Relaxed structures: Cs2LiRhF6

In Cs2LiRhF6, every Rh atom was replaced by Al or In. Each began in the structure of Cs2LiRhF6, and the atoms and the lattice relaxed within its symmetry.

Cs2LiRhF6 (P-3m1), relaxed in r2SCAN (our DFT code):
{"group": "P-3m1", "cell": {"a": 6.22, "c": 5.133}, "sites": [["Cs", "2d", "1/3", "2/3", 0.7619], ["F", "6i", 0.1434, 0.2867, 0.2567], ["Li", "1a", 0, 0, 0], ["Rh", "1b", 0, 0, 0.5]]}

Cs2LiRhF6 (P-3m1), relaxed in LDA (GPAW):
{"group": "P-3m1", "cell": {"a": 5.99, "c": 5.027}, "sites": [["Cs", "2d", "1/3", "2/3", 0.763], ["F", "6i", 0.1479, 0.2959, 0.2555], ["Li", "1a", 0, 0, 0], ["Rh", "1b", 0, 0, 0.5]]}

Cs2LiRhF6 (P-3m1), relaxed in r2SCAN+D3(BJ) (our DFT code):
{"group": "P-3m1", "cell": {"a": 6.174, "c": 5.103}, "sites": [["Cs", "2d", "1/3", "2/3", 0.7625], ["F", "6i", 0.1445, 0.2889, 0.2558], ["Li", "1a", 0, 0, 0], ["Rh", "1b", 0, 0, 0.5]]}

Cs2LiRhF6 (P-3m1), relaxed in TM (VASP):
{"group": "P-3m1", "cell": {"a": 6.119, "c": 5.102}, "sites": [["Cs", "2d", "1/3", "2/3", 0.7604], ["F", "6i", 0.147, 0.2941, 0.2525], ["Li", "1a", 0, 0, 0], ["Rh", "1b", 0, 0, 0.5]]}

Cs2LiRhF6 (P-3m1), relaxed in optB88-vdW (SIESTA):
{"group": "P-3m1", "cell": {"a": 6.161, "c": 5.166}, "sites": [["Cs", "2d", "1/3", "2/3", 0.7578], ["F", "6i", 0.1475, 0.295, 0.2571], ["Li", "1a", 0, 0, 0], ["Rh", "1b", 0, 0, 0.5]]}

Cs2LiAlF6 (P-3m1), relaxed in r2SCAN (our DFT code):
{"group": "P-3m1", "cell": {"a": 6.194, "c": 4.968}, "sites": [["Al", "1b", 0, 0, 0.5], ["Cs", "2d", "1/3", "2/3", 0.772], ["F", "6i", 0.1346, 0.2692, 0.2789], ["Li", "1a", 0, 0, 0]]}

Cs2LiAlF6 (P-3m1), relaxed in PBEsol (our DFT code):
{"group": "P-3m1", "cell": {"a": 6.158, "c": 4.995}, "sites": [["Al", "1b", 0, 0, 0.5], ["Cs", "2d", "1/3", "2/3", 0.7664], ["F", "6i", 0.1359, 0.2718, 0.2792], ["Li", "1a", 0, 0, 0]]}

Cs2LiAlF6 (P-3m1), relaxed in LDA (GPAW):
{"group": "P-3m1", "cell": {"a": 5.977, "c": 4.893}, "sites": [["Al", "1b", 0, 0, 0.5], ["Cs", "2d", "1/3", "2/3", 0.7774], ["F", "6i", 0.1393, 0.2786, 0.2767], ["Li", "1a", 0, 0, 0]]}

Cs2LiAlF6 (P-3m1), relaxed in r2SCAN+D3(BJ) (our DFT code):
{"group": "P-3m1", "cell": {"a": 6.15, "c": 4.941}, "sites": [["Al", "1b", 0, 0, 0.5], ["Cs", "2d", "1/3", "2/3", 0.7744], ["F", "6i", 0.1355, 0.271, 0.2781], ["Li", "1a", 0, 0, 0]]}

Cs2LiAlF6 (P-3m1), relaxed in TM (VASP):
{"group": "P-3m1", "cell": {"a": 6.102, "c": 4.932}, "sites": [["Al", "1b", 0, 0, 0.5], ["Cs", "2d", "1/3", "2/3", 0.7772], ["F", "6i", 0.1373, 0.2746, 0.2768], ["Li", "1a", 0, 0, 0]]}

Cs2LiAlF6 (P-3m1), relaxed in optB88-vdW (SIESTA):
{"group": "P-3m1", "cell": {"a": 6.12, "c": 5.03}, "sites": [["Al", "1b", 0, 0, 0.5], ["Cs", "2d", "1/3", "2/3", 0.7689], ["F", "6i", 0.1391, 0.2783, 0.2765], ["Li", "1a", 0, 0, 0]]}

Cs2LiInF6 (P-3m1), relaxed in PBEsol (our DFT code):
{"group": "P-3m1", "cell": {"a": 6.271, "c": 5.355}, "sites": [["Cs", "2d", "1/3", "2/3", 0.8044], ["F", "6i", 0.1459, 0.2918, 0.2474], ["In", "1b", 0, 0, 0.5], ["Li", "1a", 0, 0, 0]]}

Cs2LiInF6 (P-3m1), relaxed in LDA (GPAW):
{"group": "P-3m1", "cell": {"a": 6.062, "c": 5.233}, "sites": [["Cs", "2d", "1/3", "2/3", 0.7995], ["F", "6i", 0.1495, 0.299, 0.2456], ["In", "1b", 0, 0, 0.5], ["Li", "1a", 0, 0, 0]]}

Cs2LiInF6 (P-3m1), relaxed in r2SCAN+D3(BJ) (our DFT code):
{"group": "P-3m1", "cell": {"a": 6.257, "c": 5.308}, "sites": [["Cs", "2d", "1/3", "2/3", 0.7954], ["F", "6i", 0.1461, 0.2922, 0.2471], ["In", "1b", 0, 0, 0.5], ["Li", "1a", 0, 0, 0]]}

Cs2LiInF6 (P-3m1), relaxed in optB88-vdW (SIESTA):
{"group": "P-3m1", "cell": {"a": 6.235, "c": 5.387}, "sites": [["Cs", "2d", "1/3", "2/3", 0.7873], ["F", "6i", 0.1498, 0.2996, 0.2464], ["In", "1b", 0, 0, 0.5], ["Li", "1a", 0, 0, 0]]}

Cs2LiAlF6 (P-3m1), held on the lattice of Cs2LiRhF6, relaxed in r2SCAN (our DFT code):
{"group": "P-3m1", "cell": {"a": 6.219, "c": 5.133}, "sites": [["Al", "1b", 0, 0, 0.5], ["Cs", "2d", "1/3", "2/3", 0.7635], ["F", "6i", 0.1338, 0.2676, 0.2836], ["Li", "1a", 0, 0, 0]]}

Cs2LiAlF6 (P-3m1), held on the lattice of Cs2LiRhF6, relaxed in PBEsol (our DFT code):
{"group": "P-3m1", "cell": {"a": 6.176, "c": 5.146}, "sites": [["Al", "1b", 0, 0, 0.5], ["Cs", "2d", "1/3", "2/3", 0.7552], ["F", "6i", 0.1353, 0.2705, 0.2835], ["Li", "1a", 0, 0, 0]]}

Cs2LiAlF6 (P-3m1), held on the lattice of Cs2LiRhF6, relaxed in LDA (GPAW):
{"group": "P-3m1", "cell": {"a": 5.988, "c": 5.027}, "sites": [["Al", "1b", 0, 0, 0.5], ["Cs", "2d", "1/3", "2/3", 0.773], ["F", "6i", 0.1387, 0.2774, 0.2802], ["Li", "1a", 0, 0, 0]]}

Cs2LiAlF6 (P-3m1), held on the lattice of Cs2LiRhF6, relaxed in r2SCAN+D3(BJ) (our DFT code):
{"group": "P-3m1", "cell": {"a": 6.174, "c": 5.103}, "sites": [["Al", "1b", 0, 0, 0.5], ["Cs", "2d", "1/3", "2/3", 0.7682], ["F", "6i", 0.1347, 0.2694, 0.2826], ["Li", "1a", 0, 0, 0]]}

Cs2LiAlF6 (P-3m1), held on the lattice of Cs2LiRhF6, relaxed in TM (VASP):
{"group": "P-3m1", "cell": {"a": 6.118, "c": 5.102}, "sites": [["Al", "1b", 0, 0, 0.5], ["Cs", "2d", "1/3", "2/3", 0.773], ["F", "6i", 0.1366, 0.2732, 0.2812], ["Li", "1a", 0, 0, 0]]}

Cs2LiAlF6 (P-3m1), held on the lattice of Cs2LiRhF6, relaxed in optB88-vdW (SIESTA):
{"group": "P-3m1", "cell": {"a": 6.158, "c": 5.164}, "sites": [["Al", "1b", 0, 0, 0.5], ["Cs", "2d", "1/3", "2/3", 0.7638], ["F", "6i", 0.1381, 0.2761, 0.2797], ["Li", "1a", 0, 0, 0]]}
